Relaxed point defects in Ag3NaO4 (P21/c)

Each is one defect in a periodic cell, named by the atoms that it adds and removes. Nearby atoms may have rearranged, and its site needn't be the most stable one. Unless it was free, the lattice is the bulk crystal's, which may come from another functional.

One O vacancy (Ag36Na12O47), relaxed in r2SCAN:
95
Lattice="-2.8869 0 10.6144 1.4434 -10.7004 -5.3072 13.9958 -21.4008 -10.3356" pbc="T T T"
Ag 14.721 -30.325 -13.089
Ag 14.687 -26.789 -12.982
O 10.357 -24.387 -11.636
O 12.6 -26.192 -11.432
Ag 13.974 -28.566 -10.316
Ag 13.955 -24.975 -10.312
Ag 11.167 -23.199 -10.199
O 9.652 -23.747 -8.981
O 9.595 -20.218 -8.984
O 11.89 -25.602 -8.783
O 11.934 -21.98 -8.772
O 11.872 -18.446 -8.814
Ag 13.228 -30.395 -7.71
Ag 13.259 -26.812 -7.675
Na 7.802 -19.419 -7.745
Ag 10.397 -24.963 -7.562
Ag 10.393 -21.398 -7.564
Ag 10.387 -17.841 -7.556
O 5.812 -15.536 -6.63
O 8.866 -20.885 -6.359
O 8.864 -17.306 -6.346
O 11.131 -26.212 -6.138
O 11.14 -22.637 -6.147
O 11.157 -19.056 -6.128
Ag 4.286 -16.053 -5.406
Ag 4.29 -12.513 -5.445
Na 6.845 -17.633 -5.239
Na 6.896 -14.058 -5.234
Ag 1.577 -10.541 -5.084
Ag 12.517 -25.031 -5.026
Ag 12.519 -21.466 -5.034
Ag 9.641 -23.254 -4.914
Ag 9.65 -19.69 -4.912
Ag 9.653 -16.111 -4.901
O 2.798 -13.088 -4.189
O 5.055 -11.258 -4.086
O 5.078 -14.854 -3.995
O 8.158 -23.802 -3.675
O 8.171 -20.262 -3.678
O 8.16 -16.657 -3.667
O 10.42 -25.614 -3.492
O 10.455 -22.054 -3.482
O 10.433 -18.462 -3.492
Ag 3.515 -10.664 -2.902
Ag 3.579 -14.32 -2.764
Ag 3.547 -7.211 -2.756
Na 6.372 -19.439 -2.454
Na 6.326 -12.261 -2.472
Na 6.37 -15.842 -2.418
Ag 11.798 -23.258 -2.342
Ag 8.947 -17.847 -2.25
Ag 8.955 -24.964 -2.245
Ag 8.989 -21.408 -2.232
O 1.998 -10.097 -1.595
O 2.077 -13.726 -1.534
O 2.064 -6.573 -1.519
O 4.342 -15.549 -1.334
O 4.343 -11.984 -1.307
O 4.332 -8.415 -1.326
O 7.411 -13.732 -1.067
O 7.437 -20.892 -1.043
O 7.411 -17.339 -1.042
O 9.808 -22.55 -0.768
O 9.707 -19.108 -0.839
Ag 2.824 -12.486 -0.114
Ag 2.795 -8.931 -0.127
Na 5.381 -14.022 0.036
Na 5.386 -10.489 0.044
Na 5.363 -17.693 0.065
Ag 8.197 -19.683 0.394
Ag 8.184 -16.128 0.395
O 1.326 -13.129 1.12
O 1.309 -9.563 1.121
O 1.362 -5.983 1.142
O 3.608 -14.895 1.289
O 3.593 -11.28 1.306
O 3.612 -7.776 1.302
O 6.695 -16.686 1.624
Ag 2.128 -14.352 2.532
Ag 2.089 -10.784 2.548
Ag 2.132 -7.241 2.55
Ag -0.717 -1.797 2.679
Na 4.935 -15.835 2.857
Na 4.951 -12.236 2.867
O 0.632 -13.761 3.776
O 0.483 -10.281 3.776
O 0.627 -6.629 3.774
O 2.915 -11.986 3.955
O 2.877 -8.484 3.957
Ag 1.377 -5.384 5.183
Na 3.946 -10.443 5.321
Ag 1.25 -9.054 5.262
Ag -1.4 -7.313 5.296
O -0.119 -6.017 6.413
O 2.102 -7.814 6.631
